Relaxed point defects in CeNaGe2N4 (I-4)

Each is one defect in a periodic cell, named by the atoms that it adds and removes. Nearby atoms may have rearranged, and its site needn't be the most stable one. Unless it was free, the lattice is the bulk crystal's, which may come from another functional.

One Ge vacancy (Ce8Ge15N32Na8, net moment 4 μB), relaxed in r2SCAN:
63
Lattice="-5.4501 -5.4501 7.1496 -5.4501 5.4501 -7.1496 0 -21.8002 14.2991" pbc="T T T"
N -4.522 1.391 -2.741
Na -8.331 0.109 -1.737
N -3.787 -1.825 -1.055
Ce -5.467 -0.404 -0.511
Ge -8.235 -2.722 0.091
Ge -2.665 -2.728 0.091
N -3.694 -4.06 0.968
N -7.206 -1.39 0.968
N -1.816 -1.439 1.155
Ge -8.099 -5.511 1.792
Na 0 -2.725 1.787
Na -5.45 -2.725 2.041
N -1.287 -4.542 2.42
N -6.825 -4.578 2.773
N -3.946 -6.434 2.894
Ce -8.228 -2.707 3.436
Ce -2.672 -2.743 3.436
Ge -5.498 -10.862 3.616
Ge -5.402 -5.488 3.616
Ce -8.579 -8.158 4.086
Ce -2.321 -8.192 4.086
N -4.511 -4.014 4.404
N -4.533 -9.575 4.586
N -6.368 -6.775 4.586
N -0.9 -6.512 4.63
Na -8.066 -5.294 5.312
Na -8.019 -11.009 5.412
Ge -5.45 -8.175 5.361
N -1.663 -9.076 6.095
N -4.161 -12.686 6.32
N -6.784 -9.103 6.315
N -4.116 -7.247 6.315
Ce -5.468 -16.403 7.288
Ce -5.432 -10.847 7.288
N -1.741 -12.121 7.831
N -3.597 -15 7.951
N -7.303 -12.25 7.951
N -3.634 -9.462 8.304
Na -5.45 -13.625 8.683
Ge -2.664 -16.274 8.932
Na 0 -13.625 8.937
Ge -8.236 -10.976 8.932
N -4.164 -17.259 9.57
N -6.785 -15.381 9.756
N -4.115 -11.87 9.756
N -1.504 -15.366 10.043
Ge -5.453 -16.41 10.633
Ge -5.447 -10.84 10.633
N -0.939 -17.786 11.554
N -6.378 -17.741 11.559
N -4.55 -15.289 11.779
Ge -5.45 -19.075 12.513
Ge 0 -19.075 12.512
Na -8.284 -16.506 12.462
N -6.85 -19.993 13.288
N -4.05 -18.158 13.288
N -1.289 -20.014 13.469
Ce -5.433 -15.946 13.788
Ge -2.763 -19.124 14.258
Ge -8.137 -19.027 14.258
N -3.709 -20.579 14.98
Ge -2.801 -21.739 16.091
N -4.075 -22.672 17.072
